Relaxed surfaces of CaBi2Mg4Te2 (P-3m1)

Miller indices refer to the conventional cell with roughly a = 4.7 Å, c = 14.6 Å. A slab's termination, or an adsorbate's site, needn't be the most stable one. Unless it was free, the lattice is the bulk crystal's, which may come from another functional.

A (0001) slab (2 Bi, 1 Ca, 4 Mg and 2 Te atoms), relaxed in r2SCAN+rVV10:
9
Lattice="4.6937 0 0 -2.3469 4.0649 0 0 0 26.3564" pbc="T T F"
Te 0 2.71 7.506
Mg 2.347 1.355 8.304
Mg 0 2.71 10.351
Bi 2.347 1.355 11.316
Ca 0 0 13.178
Bi 0 2.71 15.04
Mg 2.347 1.355 16.006
Mg 0 2.71 18.053
Te 2.347 1.355 18.851
